Relaxed structures: Ag2ZnGeTe4

In Ag2ZnGeTe4, one Te atom in 16 was replaced by As or Bi. All runs used one cell of 32 atoms, in which the atoms and the lattice relaxed.

As substituting for Te in Ag2ZnGeTe4 (I-4), 1 in 16, relaxed in r2SCAN:
32
Lattice="6.2987 -6.3283 0.0108 -6.2887 -6.3183 -0.0007 -0.0165 6.3329 -12.0753" pbc="T T T"
Ag -0.025 0.016 -12.066
Te -1.561 -4.614 -10.572
Te -4.742 -1.701 -10.609
Te -1.579 1.714 -10.557
Te 1.531 -1.693 -10.549
Ge -0.02 -3.165 -9.015
Ag -3.164 -0.011 -9.043
Ag 3.147 -0.004 -9.026
Ge -0.003 3.172 -9.047
Te 1.457 -4.718 -7.5
Te -1.496 -1.608 -7.479
Te 4.894 -1.56 -7.505
Te 1.462 1.629 -7.511
Ag 3.194 -3.153 -6.039
Zn -0.031 0.036 -6.016
Zn 0.157 -6.406 -5.893
Ag -3.267 -3.043 -5.887
Te -1.6 -4.865 -4.582
As 1.588 -7.78 -4.525
Te 4.688 -4.862 -4.475
Te 1.588 -1.459 -4.542
Ag 0.146 -9.378 -3.116
Ge 3.017 -6.432 -3.132
Ge -3.136 -6.315 -3.04
Ag -0.028 -3.173 -3.019
Te -1.658 -7.886 -1.546
Te -4.601 -4.756 -1.518
Te 1.687 -4.79 -1.533
Te -1.739 -1.542 -1.544
Zn 3.16 -3.193 -0.051
Zn -3.142 -3.15 -0.011
Ag -0.02 -0.015 -0.029

As substituting for Te in Ag2ZnGeTe4 (I-4), 1 in 16, relaxed in PBEsol:
32
Lattice="6.2083 -6.2262 0.006 -6.1958 -6.2136 0.0023 -0.0101 6.2276 -12.0799" pbc="T T T"
Ag -0.01 0.019 -12.074
Te -1.541 -4.566 -10.583
Te -4.657 -1.64 -10.612
Te 1.536 -1.634 -10.569
Te -1.561 1.651 -10.568
Ge -0.006 -3.109 -9.023
Ag -3.114 -0.007 -9.043
Ag 3.106 0.001 -9.033
Ge -0.002 3.122 -9.047
Te 1.465 -4.663 -7.494
Te -1.495 -1.567 -7.481
Te 4.79 -1.521 -7.503
Te 1.477 1.59 -7.507
Ag 3.145 -3.104 -6.044
Zn -0.026 0.039 -6.017
Zn 0.153 -6.312 -5.893
Ag -3.198 -3.003 -5.91
Te -1.558 -4.756 -4.591
Te 1.557 -1.467 -4.554
As 1.554 -7.71 -4.537
Te 4.632 -4.753 -4.487
Ag 0.123 -9.238 -3.097
Ge 2.971 -6.339 -3.141
Ge -3.088 -6.207 -3.036
Ag -0.02 -3.122 -3.028
Te -1.604 -7.766 -1.531
Te -4.564 -4.658 -1.509
Te 1.642 -4.7 -1.534
Te -1.676 -1.526 -1.544
Zn -3.087 -3.096 -0.011
Zn 3.111 -3.135 -0.045
Ag -0.018 -0.009 -0.027

Bi substituting for Te in Ag2ZnGeTe4 (I-4), 1 in 16, relaxed in r2SCAN:
32
Lattice="6.3114 -6.3049 0.0286 -6.3625 -6.3562 -0.0167 -0.0177 6.3418 -12.2236" pbc="T T T"
Ag -0.051 -6.305 -12.186
Te -1.608 -4.591 -10.685
Te -4.8 -1.703 -10.694
Te 1.495 -1.662 -10.741
Te -1.602 1.731 -10.68
Ge -0.045 -3.112 -9.176
Ag 3.092 0.048 -9.209
Ge -0.031 3.2 -9.18
Ag -3.208 0.018 -9.149
Te 4.781 -1.562 -7.652
Te 1.383 -4.677 -7.619
Te -1.517 -1.584 -7.604
Te 1.394 1.614 -7.626
Zn -0.05 -6.351 -6.191
Ag -3.114 -3.315 -6.178
Ag 3.155 -3.182 -6.097
Zn -0.058 0.021 -6.07
Bi 1.456 -7.974 -4.643
Te 1.611 -1.425 -4.594
Te -1.57 -4.875 -4.54
Te 4.663 -4.863 -4.515
Ge 3.047 -6.409 -3.079
Ge -3.192 -6.341 -3.065
Ag 0.022 -3.121 -3.013
Ag -0.095 -9.603 -2.943
Te -1.718 -7.861 -1.501
Te -4.599 -4.792 -1.479
Te 1.729 -4.735 -1.511
Te -1.692 -1.514 -1.513
Zn -3.185 -9.499 -0.008
Ag -0.017 -6.251 -0.018
Zn -3.122 -3.132 -0.018

Bi substituting for Te in Ag2ZnGeTe4 (I-4), 1 in 16, relaxed in PBEsol:
32
Lattice="6.2195 -6.2086 0.0222 -6.2714 -6.2607 -0.0167 -0.0106 6.2396 -12.2087" pbc="T T T"
Ag -0.035 -6.203 -12.177
Te -1.589 -4.56 -10.677
Te -4.705 -1.646 -10.691
Te 1.496 -1.611 -10.749
Te -1.585 1.67 -10.671
Ge -0.034 -3.066 -9.167
Ag 3.052 0.04 -9.203
Ge -0.019 3.15 -9.169
Ag -3.153 0.014 -9.138
Te 1.391 -4.636 -7.604
Te -1.533 -1.564 -7.585
Te 4.674 -1.54 -7.638
Te 1.401 1.554 -7.613
Zn -0.076 -6.258 -6.187
Ag -3.07 -3.291 -6.181
Ag 3.098 -3.142 -6.096
Zn -0.071 0.01 -6.062
Bi 1.433 -7.885 -4.66
Te 1.575 -1.438 -4.604
Te -1.524 -4.768 -4.537
Te 4.604 -4.757 -4.518
Ge 2.999 -6.316 -3.079
Ge -3.146 -6.248 -3.066
Ag 0.025 -3.07 -3.016
Ag -0.099 -9.457 -2.941
Te -1.656 -7.748 -1.491
Te -4.556 -4.697 -1.474
Te 1.681 -4.646 -1.507
Te -1.627 -1.492 -1.508
Zn -3.132 -9.352 -0.007
Ag -0.016 -6.147 -0.019
Zn -3.066 -3.079 -0.021
